Relaxed surfaces of Ba3Fe2O5Br2 (I213)

Miller indices refer to the conventional cell with roughly a = 10.0 Å. A slab's termination, or an adsorbate's site, needn't be the most stable one. Unless it was free, the lattice is the bulk crystal's, which may come from another functional.

A (110) slab (24 Ba, 16 Br, 16 Fe and 40 O atoms), relaxed in r2SCAN+rVV10+U with the first 34 atoms held:
96
Lattice="10.0478 0 0 0 14.2098 0 0 0 29.3268" pbc="T T F"
O 7.536 4.523 12.259
O 2.512 11.627 12.259
O 5.024 6.299 12.423
O 0 13.404 12.423
Ba 2.512 4.235 12.546
Ba 7.536 11.34 12.546
Br 3.1 0.832 13.229
O 4.912 3.394 13.229
Fe 5.975 4.898 13.229
Br 8.124 7.937 13.229
O 9.936 10.499 13.229
Fe 0.952 12.003 13.229
O 0.112 3.552 13.387
O 5.136 10.657 13.387
Br 6.948 0 14.061
Br 1.924 7.105 14.061
Ba 0 1.093 14.322
Ba 5.024 8.198 14.322
O 6.396 5.329 15.005
Ba 9.082 5.329 15.005
O 1.372 12.434 15.005
Ba 4.058 12.434 15.005
Ba 5.024 2.459 15.688
Ba 0 9.564 15.688
Br 1.924 3.552 15.949
Br 6.948 10.657 15.949
O 5.136 0 16.623
O 0.112 7.105 16.623
O 9.936 0.158 16.781
Br 8.124 2.721 16.781
Fe 5.975 5.759 16.781
O 4.912 7.263 16.781
Br 3.1 9.826 16.781
Fe 0.952 12.864 16.781
O 1.405 4.856 8.091
O 6.429 11.961 8.09
Ba 3.85 5.172 8.247
Ba 8.874 12.277 8.247
Br 6.88 3.648 8.491
Br 1.856 10.753 8.491
Ba 0.056 2.671 8.735
Ba 5.08 9.776 8.735
O 0.181 0.025 9.376
O 5.205 7.13 9.376
Fe 0.987 5.73 9.67
Fe 6.011 12.835 9.67
Br 3.084 2.525 9.821
Br 8.108 9.63 9.821
O 4.964 0.071 9.952
O 9.988 7.176 9.952
Ba 7.655 6.37 10.348
Ba 2.631 13.475 10.348
O 2.715 6.019 10.488
O 7.738 13.124 10.488
O 0.017 4.364 10.579
O 5.041 11.469 10.579
Fe 9.209 0.006 10.946
Fe 4.185 7.111 10.946
O 8.725 1.786 11.3
O 3.702 8.891 11.3
Ba 6 1.828 11.359
Ba 0.976 8.933 11.359
Fe 9.082 3.53 11.919
Fe 4.058 10.635 11.919
Ba 2.544 6.471 17.417
Ba 7.568 13.575 17.416
O 5.036 4.355 17.592
O 0.012 11.46 17.592
O 7.503 6.171 17.783
O 2.479 13.276 17.784
Fe 4.054 0.007 18.102
Fe 9.078 7.112 18.102
Ba 0.923 1.612 18.742
O 3.665 1.745 18.688
Ba 5.948 8.718 18.742
O 8.689 8.85 18.688
Fe 4.09 3.573 19.001
Fe 9.115 10.678 19.001
O 2.447 4.448 19.176
O 7.472 11.553 19.177
O 9.994 6.313 19.545
O 4.969 13.417 19.545
Ba 7.467 4.285 19.725
Ba 2.445 11.39 19.726
Fe 0.912 4.837 20.032
Fe 5.937 11.943 20.033
O 9.88 3.455 20.184
O 4.858 10.561 20.185
Br 7.912 0.735 20.397
Br 2.889 7.841 20.397
O 5.191 3.44 20.453
O 0.168 10.545 20.453
Ba 4.825 1.206 21.213
Ba 9.85 8.311 21.213
Br 6.921 7.054 21.472
Br 1.896 14.159 21.473

A (301) slab (48 Ba, 32 Br, 32 Fe and 80 O atoms), relaxed in r2SCAN+rVV10+U with the first 76 atoms held:
192
Lattice="10.0478 0 0 0 31.7741 0 0 0 28.3171" pbc="T T F"
O 4.912 6.496 11.942
O 9.936 22.383 11.942
Ba 0 9.043 11.994
Ba 5.024 24.93 11.994
Ba 2.512 5.438 12.177
Br 3.1 15.042 12.244
Ba 7.536 21.325 12.177
Br 8.124 30.929 12.244
Fe 4.072 2.19 12.257
O 7.536 5.053 12.306
Fe 9.096 18.078 12.257
O 2.512 20.94 12.306
Br 6.948 13.926 12.616
Br 1.924 29.813 12.616
Br 6.948 9.904 12.716
O 1.372 11.915 12.666
Ba 4.058 11.915 12.666
Br 1.924 25.791 12.716
O 6.396 27.802 12.666
Ba 9.082 27.802 12.666
O 2.512 2.89 13.027
O 7.536 18.777 13.027
Fe 9.096 5.753 13.075
Br 3.1 8.788 13.088
Fe 4.072 21.64 13.075
Br 8.124 24.675 13.088
Ba 7.536 2.505 13.155
Ba 2.512 18.392 13.155
Ba 0 14.787 13.338
Ba 5.024 30.674 13.338
O 9.936 1.447 13.39
O 4.912 17.334 13.39
O 5.136 1.518 13.602
O 0.112 17.405 13.602
O 0 4.406 13.968
O 5.024 20.293 13.968
Fe 0.952 2.792 14.062
Fe 5.975 18.679 14.062
Ba 5.99 7.149 14.255
O 8.676 7.149 14.255
Ba 0.966 23.036 14.255
O 3.652 23.036 14.255
Fe 0.952 11.506 14.447
Fe 5.975 27.393 14.447
O 0 9.893 14.542
O 5.024 25.78 14.542
O 5.136 12.78 14.908
O 0.112 28.667 14.908
O 9.936 12.851 15.12
O 4.912 28.738 15.12
Ba 5.024 15.398 15.171
Ba 0 31.285 15.171
Br 3.1 5.51 15.421
Fe 9.096 8.545 15.434
Ba 7.536 11.793 15.355
Br 8.124 21.397 15.421
Fe 4.072 24.432 15.434
Ba 2.512 27.68 15.355
O 2.512 11.408 15.483
O 7.536 27.295 15.483
O 1.372 2.383 15.844
Ba 4.058 2.383 15.844
Br 6.948 4.394 15.793
O 6.396 18.27 15.844
Ba 9.082 18.27 15.844
Br 1.924 20.281 15.793
Br 6.948 0.372 15.894
Br 1.924 16.259 15.894
O 7.536 9.245 16.204
O 2.512 25.132 16.204
Ba 2.512 8.86 16.332
Fe 4.072 12.108 16.253
Br 8.124 15.143 16.266
Ba 7.536 24.747 16.332
Fe 9.096 27.995 16.253
Br 3.1 31.03 16.266
Ba 1.275 10.215 8.199
Ba 6.299 26.102 8.199
O 3.646 10.041 8.322
O 5.429 12.761 8.252
O 8.669 25.928 8.322
O 0.405 28.648 8.252
Fe 6.051 14.451 8.391
Fe 1.027 30.338 8.391
O 5.333 0.398 8.692
O 0.309 16.285 8.692
Br 8.092 8.697 8.836
Br 3.068 24.584 8.836
Ba 5.067 2.93 8.96
O 4.919 15.676 8.971
Ba 0.043 18.817 8.96
O 9.943 31.563 8.971
Fe 4.182 11.614 9.089
O 7.729 14.47 9.097
Ba 2.459 15.039 9.105
Fe 9.206 27.501 9.089
O 2.705 30.357 9.097
Ba 7.483 30.926 9.105
Br 1.888 7.344 9.296
Br 6.912 23.231 9.296
Br 1.81 3.622 9.361
Br 6.834 19.509 9.361
O 6.374 5.303 9.466
O 1.35 21.19 9.466
Ba 8.905 5.538 9.653
O 2.502 12.395 9.668
Ba 3.881 21.425 9.653
O 7.526 28.282 9.668
Fe 9.215 15.392 9.816
Fe 4.191 31.279 9.816
Br 8.16 2.346 9.924
Br 3.136 18.233 9.924
Ba 4.943 8.413 10.016
Ba 7.541 11.924 10.026
Ba 9.967 24.3 10.016
Ba 2.517 27.811 10.026
O 10.009 10.998 10.216
O 4.985 26.885 10.216
O 5.158 11.028 10.548
O 0.134 26.915 10.548
O 0.172 14.039 10.71
O 5.196 29.926 10.71
Fe 1.021 12.375 10.868
Fe 6.045 28.262 10.868
O 3.64 0.798 11.072
Ba 0.975 0.91 11.06
O 8.664 16.685 11.072
Ba 5.999 16.797 11.06
Fe 5.968 5.165 11.255
Fe 0.944 21.052 11.255
O 4.995 3.552 11.408
O 10.019 19.439 11.408
O 0.071 6.451 11.715
O 5.095 22.338 11.715
O 4.896 7.832 16.49
O 9.92 23.719 16.49
Ba 0.08 5.207 16.63
Ba 5.104 21.094 16.63
O 0.074 7.88 16.815
O 5.098 23.767 16.815
O 4.984 10.76 17.133
O 10.008 26.647 17.133
Fe 5.964 9.162 17.211
Fe 0.94 25.049 17.212
Ba 0.944 13.345 17.444
O 3.58 13.47 17.447
Ba 5.968 29.232 17.444
O 8.604 29.358 17.447
Fe 0.946 1.894 17.624
Fe 5.97 17.781 17.624
O 0.193 0.161 17.811
O 5.217 16.048 17.811
O 9.794 3.155 18.085
O 4.77 19.042 18.085
O 4.989 3.494 18.207
O 10.013 19.381 18.207
Ba 5.106 6.167 18.356
Ba 0.082 22.054 18.356
O 2.563 1.754 18.649
Ba 7.539 2.449 18.581
Br 8.105 11.872 18.623
O 7.587 17.641 18.649
Ba 2.516 18.336 18.581
Br 3.081 27.759 18.623
Fe 4.125 14.771 18.694
Fe 9.149 30.658 18.694
Ba 8.91 8.656 18.885
Ba 3.886 24.543 18.885
O 6.302 8.8 18.977
O 1.278 24.687 18.977
Br 2.069 6.523 19.164
Br 1.769 10.577 19.153
Br 7.093 22.41 19.164
Br 6.793 26.464 19.153
Fe 4.059 2.488 19.345
Fe 9.083 18.375 19.345
Ba 7.385 15.057 19.395
O 2.636 15.717 19.413
Ba 2.361 30.944 19.395
O 7.66 31.604 19.413
O 9.894 14.468 19.528
O 4.87 30.355 19.528
Br 8.036 5.603 19.579
Ba 4.985 11.333 19.58
Br 3.012 21.49 19.579
Ba 10.009 27.22 19.58
O 5.229 13.833 19.827
O 0.205 29.72 19.827
Fe 0.964 15.694 20.105
Fe 5.988 31.581 20.105
O 5.232 1.468 20.304
O 0.209 17.355 20.304

A (201) slab (36 Ba, 24 Br, 24 Fe and 60 O atoms), relaxed in r2SCAN+rVV10+U with the first 68 atoms held:
144
Lattice="10.0478 0 0 0 22.4677 0 0 0 30.1317" pbc="T T F"
O 7.536 1.227 12.205
Ba 2.512 0.864 12.387
Fe 5.975 9.957 12.394
Br 6.948 18.834 12.485
Ba 0 13.913 12.56
O 5.024 8.373 12.715
O 0.112 11.284 12.669
Ba 0.966 5.617 12.819
O 3.652 5.617 12.819
O 1.372 16.851 12.819
Ba 4.058 16.851 12.819
O 4.912 22.318 12.769
O 5.024 2.86 12.923
O 4.912 11.384 12.869
O 0.112 22.418 12.969
Ba 0 19.789 13.078
Fe 5.975 1.277 13.245
Br 6.948 14.867 13.153
Ba 2.512 10.37 13.251
O 7.536 10.007 13.433
Br 3.1 13.815 13.679
Fe 4.072 7.166 13.789
Fe 9.096 10.808 14.096
Br 8.124 4.159 14.205
O 2.512 7.967 14.452
Ba 7.536 7.604 14.634
Fe 0.952 16.698 14.64
Br 1.924 3.107 14.732
Ba 5.024 20.653 14.806
O 5.136 18.024 14.916
O 9.936 6.59 15.016
O 0 15.114 14.962
O 6.396 1.123 15.066
Ba 9.082 1.123 15.066
Ba 5.99 12.357 15.066
O 8.676 12.357 15.066
O 9.936 18.124 15.116
O 5.136 6.69 15.216
O 0 9.601 15.17
Ba 5.024 4.062 15.325
Br 1.924 21.607 15.4
Fe 0.952 8.017 15.491
Ba 7.536 17.11 15.498
O 2.512 16.747 15.679
Br 8.124 20.555 15.926
Fe 9.096 13.906 16.036
Fe 4.072 17.549 16.342
Br 3.1 10.9 16.452
O 7.536 14.708 16.699
Fe 5.975 0.97 16.887
Ba 2.512 14.345 16.881
Br 6.948 9.847 16.978
Ba 0 4.926 17.053
O 0.112 2.297 17.163
O 5.024 21.854 17.209
O 1.372 7.864 17.313
Ba 4.058 7.864 17.313
O 4.912 13.331 17.263
Ba 0.966 19.098 17.313
O 3.652 19.098 17.313
O 4.912 2.397 17.363
O 5.024 16.341 17.416
O 0.112 13.431 17.462
Br 6.948 5.88 17.647
Ba 0 10.802 17.572
Ba 2.512 1.383 17.745
Fe 5.975 14.757 17.738
O 7.536 1.02 17.926
Ba 0.094 0.62 8.215
Fe 6.087 18.729 8.232
O 5.415 17.057 8.336
O 0.365 20.54 8.268
Br 6.882 1.624 8.407
O 1.422 2.912 8.384
Ba 3.842 3.2 8.631
Ba 1.275 14.512 8.64
O 4.977 20.038 8.649
O 3.645 14.356 8.777
O 7.778 18.812 8.899
Ba 2.511 19.39 8.893
Br 3.195 0.145 9.233
Fe 4.186 16.017 9.323
Br 8.1 13.09 9.501
Fe 9.242 19.849 9.497
O 2.51 16.871 9.801
Br 1.887 11.814 10.111
Fe 0.973 3.178 10.163
Ba 7.541 16.457 10.216
O 5.161 4.711 10.339
Ba 5.081 7.435 10.43
O 10.008 15.578 10.524
O 8.665 21.339 10.515
Ba 6.021 21.463 10.547
O 0.099 1.529 10.552
O 6.37 9.838 10.595
O 0.191 18.666 10.603
Br 1.826 8.122 10.738
Ba 4.944 12.983 10.695
Ba 8.917 10.072 10.758
O 5.161 15.644 10.848
O 9.932 4.407 10.921
O 2.702 3.226 11.032
Ba 7.595 3.636 11.01
Fe 1.021 17.031 10.981
Br 8.108 6.963 11.464
Fe 9.086 0.383 11.559
Fe 4.163 4.128 11.815
Br 3.121 19.87 12.035
Br 3.119 4.816 18.096
Fe 4.157 20.583 18.331
Fe 9.073 1.855 18.572
Br 8.137 17.677 18.693
O 2.524 21.417 18.83
Fe 0.902 7.705 19.117
Ba 7.466 21.069 19.185
O 9.736 9.004 19.361
Ba 5.091 12.035 19.362
Ba 8.941 14.538 19.425
Br 1.812 16.494 19.371
O 9.907 20.247 19.392
O 0.165 5.996 19.5
O 4.962 9.346 19.507
O 6.347 14.658 19.529
Ba 5.914 3.137 19.634
O 5.293 19.856 19.563
O 0.031 0.688 19.673
O 8.636 3.321 19.705
Ba 5.036 17.36 19.705
Fe 0.964 21.566 19.726
Ba 7.49 8.436 20.011
Br 2.021 12.37 20.028
O 2.519 7.686 20.145
Fe 9.07 4.977 20.575
Br 8.036 11.629 20.606
Fe 3.984 8.548 20.758
Br 2.879 1.882 21.025
O 7.575 5.972 21.145
Ba 2.356 5.253 21.209
O 4.846 4.63 21.445
Br 6.874 0.697 21.709
Fe 5.904 5.978 21.839
Ba 9.782 1.994 21.892
O 0.101 4.365 21.934
O 5.089 7.613 21.873

A (110) slab (24 Ba, 16 Br, 16 Fe and 40 O atoms), relaxed in r2SCAN+rVV10+U with the first 40 atoms held:
96
Lattice="10.0478 0 0 0 14.2098 0 0 0 30.0098" pbc="T T F"
O 2.512 4.523 12.259
O 7.536 11.627 12.259
O 0 6.299 12.423
O 5.024 13.404 12.423
Ba 7.536 4.235 12.546
Ba 2.512 11.34 12.546
Br 8.124 0.832 13.229
O 9.936 3.394 13.229
Fe 0.952 4.898 13.229
Br 3.1 7.937 13.229
O 4.912 10.499 13.229
Fe 5.975 12.003 13.229
O 5.136 3.552 13.387
O 0.112 10.657 13.387
Br 1.924 0 14.061
Br 6.948 7.105 14.061
Ba 5.024 1.093 14.322
Ba 0 8.198 14.322
O 1.372 5.329 15.005
Ba 4.058 5.329 15.005
O 6.396 12.434 15.005
Ba 9.082 12.434 15.005
Ba 0 2.459 15.688
Ba 5.024 9.564 15.688
Br 6.948 3.552 15.949
Br 1.924 10.657 15.949
O 0.112 0 16.623
O 5.136 7.105 16.623
O 4.912 0.158 16.781
Br 3.1 2.721 16.781
Fe 0.952 5.759 16.781
O 9.936 7.263 16.781
Br 8.124 9.826 16.781
Fe 5.975 12.864 16.781
Ba 7.536 6.422 17.464
Ba 2.512 13.527 17.464
O 0 4.359 17.587
O 5.024 11.463 17.587
O 2.512 6.135 17.751
O 7.536 13.24 17.751
O 1.383 12.005 8.093
Ba 3.797 12.227 8.236
Br 1.979 3.599 8.487
Br 6.839 10.772 8.539
Ba 0.023 9.769 8.699
Ba 4.875 2.374 8.86
O 5.129 14.17 9.413
Br 7.946 2.846 9.545
O 0.307 7.406 9.574
O 4.935 7.141 9.749
Fe 0.927 12.866 9.665
Br 3.097 9.633 9.839
O 9.928 0.12 9.94
Fe 6.032 5.785 9.918
Ba 2.483 6.364 10.279
Ba 7.633 13.502 10.354
O 5.064 4.33 10.519
O 2.644 13.124 10.515
O 10.012 11.496 10.553
O 7.557 6.231 10.765
Fe 9.199 7.153 10.96
Fe 4.111 14.171 10.997
Ba 0.902 1.933 11.244
O 3.713 1.796 11.263
Ba 6.009 8.931 11.373
O 8.659 8.906 11.404
Fe 4.057 3.547 11.914
Fe 9.082 10.648 11.919
Fe 9.081 0.005 18.096
Fe 4.058 7.115 18.09
Ba 0.986 8.832 18.637
O 3.635 8.856 18.605
O 8.737 1.756 18.747
Ba 5.926 1.62 18.765
Fe 9.135 3.591 19.013
Fe 4.175 10.609 19.05
O 2.533 11.532 19.244
O 7.668 4.638 19.495
O 4.988 6.266 19.457
O 0.04 13.432 19.491
Ba 2.609 4.26 19.656
Ba 7.507 11.398 19.731
O 4.904 3.433 20.069
Fe 1.008 11.978 20.092
Br 8.121 8.129 20.171
Fe 5.951 4.896 20.345
O 9.959 10.621 20.261
O 5.331 10.356 20.436
Br 2.922 0.707 20.464
O 0.105 3.593 20.596
Ba 9.899 1.179 21.15
Ba 5.046 7.994 21.31
Br 1.815 6.991 21.47
Br 7.003 14.163 21.523
Ba 8.821 5.536 21.774
O 6.407 5.757 21.917

A (211) slab (36 Ba, 24 Br, 24 Fe and 60 O atoms), relaxed in r2SCAN+rVV10+U with the first 56 atoms held:
144
Lattice="14.2098 0 0 0 17.4034 0 0 0 29.3034" pbc="T T F"
O 7.911 0.658 12.497
O 7.911 9.36 12.497
Ba 12.434 2.008 12.726
Ba 12.434 10.71 12.726
O 10.815 8.637 12.871
O 10.815 17.339 12.871
O 3.552 8.637 13.145
O 3.552 17.339 13.145
Ba 1.776 6.694 13.199
Ba 1.776 15.395 13.199
Ba 7.788 3.793 13.357
Br 4.384 4.69 13.443
Ba 7.788 12.495 13.357
Br 4.384 13.392 13.443
O 0.97 3.559 13.523
O 0.97 12.26 13.523
Ba 6.012 7.809 13.594
Ba 6.012 16.511 13.594
Fe 9.312 0.549 13.739
Fe 9.312 9.251 13.739
Ba 11.751 6.694 14.382
Ba 11.751 15.395 14.382
O 9.687 2.242 14.453
O 9.687 10.944 14.453
Ba 2.869 2.008 14.619
Ba 2.869 10.71 14.619
O 12.434 3.559 14.919
O 6.947 5.737 14.922
O 12.434 12.26 14.919
O 6.947 14.438 14.922
Br 0 0.431 15.014
Fe 0 4.153 15.014
O 0 5.995 15.014
Br 0 9.133 15.014
Fe 0 12.855 15.014
O 0 14.696 15.014
O 8.881 8.044 15.108
O 8.881 16.745 15.108
Br 6.273 1.79 15.494
Fe 10.657 3.45 15.511
O 9.851 5.143 15.479
Br 6.273 10.492 15.494
Fe 10.657 12.152 15.511
O 9.851 13.845 15.479
Fe 8.451 6.35 15.79
Fe 8.451 15.052 15.79
Br 3.552 7.591 16.104
Br 3.552 16.293 16.104
O 0.806 3.559 16.599
O 0.806 12.26 16.599
Ba 5.329 4.909 16.828
Ba 5.329 13.61 16.828
O 3.71 2.836 16.973
O 3.71 11.538 16.973
O 10.657 2.836 17.247
O 10.657 11.538 17.247
Br 3.411 1.639 7.902
Br 3.411 10.341 7.902
O 0.732 6.65 8.664
Ba 5.491 7.88 8.7
O 0.732 15.352 8.664
Ba 5.491 16.581 8.701
Br 11.572 1.517 9.088
O 3.981 5.988 9.051
Br 11.572 10.219 9.088
O 3.981 14.69 9.051
Ba 0.561 0.498 9.214
Ba 0.561 9.2 9.214
O 7.754 0.334 9.589
Ba 13.53 4.845 9.584
Fe 2.28 6.387 9.639
O 7.754 9.036 9.589
Ba 13.53 13.547 9.584
Fe 2.28 15.089 9.639
Ba 4.537 3.82 10.196
Ba 4.537 12.521 10.196
O 2.379 8.024 10.601
Ba 9.79 7.978 10.612
O 2.379 16.725 10.601
Ba 9.79 16.68 10.612
O 14.142 2.662 10.821
O 14.142 11.364 10.821
O 5.316 0.452 10.891
Fe 6.995 1.206 10.94
O 1.733 5.033 10.905
O 5.316 9.154 10.891
Fe 6.995 9.907 10.94
O 1.733 13.735 10.905
Br 7.142 6.053 10.984
Br 7.142 14.754 10.984
O 6.703 2.903 11.248
O 6.703 11.605 11.248
Fe 3.511 0.54 11.432
Fe 3.511 9.241 11.432
Br 13.282 7.465 11.521
Br 13.282 16.166 11.521
O 2.877 2.278 11.553
O 2.877 10.98 11.553
Fe 1.392 3.365 11.706
Fe 1.392 12.066 11.706
Br 10.739 4.764 11.756
Br 10.739 13.466 11.756
Ba 8.855 0.926 17.252
Ba 8.855 9.628 17.252
Ba 0.596 6.676 17.473
Br 11.466 7.673 17.545
Ba 0.596 15.377 17.473
Br 11.466 16.375 17.545
Ba 13.148 1.994 17.632
O 8.131 6.444 17.647
Ba 13.148 10.696 17.632
O 8.131 15.145 17.647
Fe 2.237 3.512 17.843
Fe 2.237 12.213 17.843
Ba 4.716 1.003 18.517
Ba 10.056 4.909 18.47
Ba 4.716 9.705 18.517
Ba 10.056 13.611 18.47
O 0.018 0.077 18.728
O 2.485 5.197 18.66
O 0.018 8.779 18.728
O 2.485 13.899 18.66
O 5.295 6.5 18.898
Fe 6.98 7.103 18.921
O 5.295 15.202 18.898
Fe 6.98 15.805 18.921
O 7.125 0.159 18.968
O 7.125 8.861 18.968
Br 7.27 3.466 19.141
Br 7.271 12.168 19.141
O 2.058 2.389 19.367
O 2.058 11.091 19.367
Fe 1.554 0.587 19.509
Fe 1.554 9.289 19.509
Fe 3.597 6.386 19.732
O 2.986 8.149 19.657
Fe 3.596 15.088 19.733
O 2.986 16.851 19.657
Br 13.042 4.626 19.759
Br 13.042 13.327 19.759
Ba 1.747 4.111 21.189
Ba 1.747 12.813 21.189
O 3.462 5.592 21.336
O 3.462 14.294 21.336

A (310) slab (48 Ba, 32 Br, 32 Fe and 80 O atoms), relaxed in r2SCAN+rVV10+U with the first 76 atoms held:
192
Lattice="10.0478 0 0 0 31.7741 0 0 0 28.5096" pbc="T T F"
O 2.512 6.789 12.159
O 7.536 22.676 12.159
Fe 4.072 5.753 12.257
Fe 9.096 21.64 12.257
Ba 0 10.999 12.361
Ba 5.024 26.886 12.361
Fe 0.952 0.385 12.474
Ba 7.536 6.66 12.544
Fe 5.975 16.272 12.474
Ba 2.512 22.547 12.544
Br 6.948 9.904 12.616
Br 1.924 25.791 12.616
Ba 0.966 3.972 12.666
O 3.652 3.972 12.666
Br 1.924 13.926 12.716
Ba 5.99 19.859 12.666
O 8.676 19.859 12.666
Br 6.948 29.813 12.716
Ba 7.536 1.283 12.788
Ba 2.512 17.17 12.788
Fe 0.952 7.558 12.859
Fe 5.975 23.445 12.859
Ba 5.024 12.832 12.972
Ba 0 28.719 12.972
Fe 4.072 2.19 13.075
Fe 9.096 18.078 13.075
O 2.512 1.155 13.173
O 7.536 17.042 13.173
O 9.936 6.214 13.531
O 4.912 22.101 13.531
O 5.136 6.425 13.602
O 0.112 22.312 13.602
Br 8.124 13.554 13.832
O 5.024 15.38 13.821
Br 3.1 29.441 13.832
O 0 31.267 13.821
O 1.372 8.738 14.255
Ba 4.058 8.738 14.255
O 6.396 24.625 14.255
Ba 9.082 24.625 14.255
O 5.024 2.096 14.689
Br 8.124 3.921 14.677
O 0 17.983 14.689
Br 3.1 19.808 14.677
O 5.136 11.05 14.908
O 0.112 26.937 14.908
O 9.936 11.262 14.979
O 4.912 27.149 14.979
O 7.536 0.434 15.336
O 2.512 16.321 15.336
Fe 4.072 15.285 15.434
Fe 9.096 31.172 15.434
Ba 5.024 4.644 15.538
Ba 0 20.531 15.538
Ba 2.512 0.305 15.722
Fe 0.952 9.917 15.651
Ba 7.536 16.192 15.722
Fe 5.975 25.804 15.651
Br 1.924 3.549 15.793
Ba 0.966 13.504 15.844
O 3.652 13.504 15.844
Br 6.948 19.436 15.793
Ba 5.99 29.391 15.844
O 8.676 29.391 15.844
Br 6.948 7.572 15.894
Br 1.924 23.459 15.894
Fe 5.975 1.204 16.036
Ba 7.536 10.815 15.966
Fe 0.952 17.091 16.036
Ba 2.512 26.703 15.966
Ba 0 6.477 16.149
Ba 5.024 22.364 16.149
Fe 4.072 11.723 16.253
Fe 9.096 27.61 16.253
O 2.512 10.687 16.351
O 7.536 26.574 16.351
Ba 8.742 5.709 8.133
O 6.316 5.359 8.201
Br 3.215 1.001 8.289
Br 8.147 16.786 8.351
O 0.127 7.678 8.636
O 5.25 24.06 8.61
O 4.696 14.793 8.737
O 9.743 30.633 8.667
O 4.782 8.257 8.795
O 9.766 24.147 8.794
O 2.367 28.789 8.926
O 7.486 13.018 9.035
Fe 5.84 6.804 9.235
Fe 8.984 12.068 9.199
Fe 3.956 28.018 9.217
Br 6.951 0.611 9.258
Ba 0.125 1.213 9.285
Br 1.622 4.333 9.296
Br 1.819 16.414 9.251
Ba 5.025 17.209 9.254
Ba 7.768 29.267 9.448
Ba 2.76 13.343 9.459
Br 6.795 20.154 9.47
Fe 0.8 22.936 9.51
Ba 5.064 3.452 9.648
Ba 2.506 7.516 9.627
Ba 5.995 10.268 9.557
O 8.678 10.321 9.568
Ba 7.342 23.401 9.568
Ba 1.009 26.295 9.556
Fe 5.973 13.91 9.692
Fe 0.961 29.787 9.665
O 3.654 26.335 9.817
O 7.52 7.51 9.906
Fe 9.132 8.509 9.874
Ba 9.895 19.085 9.911
Fe 4.092 24.476 9.869
O 2.366 23.651 10.055
O 5.241 28.86 10.127
O 0.236 12.818 10.176
O 4.956 12.517 10.429
O 9.97 28.439 10.453
O 4.885 5.903 10.606
Br 2.945 19.942 10.573
O 10.002 21.704 10.587
Br 8.115 4.012 10.795
Ba 9.085 15.131 10.961
O 1.425 31.052 11.016
Ba 4.096 31.171 10.957
O 6.443 15.078 11.114
Br 3.04 10.284 11.43
Br 8.073 26.147 11.409
O 9.993 8.457 11.549
O 4.956 24.308 11.558
O 5.163 1.589 11.723
O 0.102 17.396 11.736
O 9.935 1.716 11.8
O 4.891 17.597 11.796
O 9.915 15.766 16.714
O 4.911 31.647 16.709
O 0.139 0 16.787
O 5.126 15.967 16.774
O 9.98 9.055 16.952
O 4.969 24.905 16.961
Br 3.049 7.216 17.101
Br 8.064 23.079 17.08
O 1.419 18.284 17.395
O 6.449 2.311 17.493
Ba 4.061 18.232 17.548
Ba 9.12 2.191 17.552
Br 3.091 29.351 17.715
O 4.978 11.658 17.923
Br 7.969 13.42 17.936
O 9.909 27.46 17.903
O 4.946 4.924 18.057
O 9.98 20.846 18.081
O 5.26 20.545 18.334
O 0.217 4.503 18.383
O 7.39 9.712 18.455
Fe 9.115 8.887 18.641
Ba 4.872 14.278 18.599
Fe 4.108 24.854 18.636
O 2.496 25.853 18.604
O 8.678 7.027 18.692
Fe 5.985 3.575 18.845
Fe 0.949 19.452 18.817
Ba 2.318 9.962 18.942
O 3.654 23.042 18.941
Ba 7.529 25.847 18.882
Ba 0.04 29.911 18.862
Ba 6.033 7.068 18.953
Fe 5.824 10.427 19
Br 1.771 13.209 19.039
Ba 0.971 23.095 18.952
Ba 2.744 4.096 19.062
Ba 7.784 20.02 19.051
Ba 5.149 0.375 19.224
Br 6.646 29.03 19.213
Br 1.927 0.977 19.252
Fe 8.98 5.345 19.293
Ba 0.001 16.154 19.256
Br 6.843 16.949 19.259
Fe 3.96 21.294 19.311
Fe 0.817 26.559 19.274
O 2.462 20.345 19.475
O 7.391 4.574 19.583
O 4.742 9.216 19.716
O 9.806 25.105 19.715
O 4.719 2.73 19.843
O 9.72 18.57 19.773
O 0.226 9.303 19.899
O 5.151 25.685 19.874
Br 8.239 0.588 20.22
Br 3.123 16.577 20.159
O 1.292 28.004 20.309
Ba 3.718 27.654 20.377
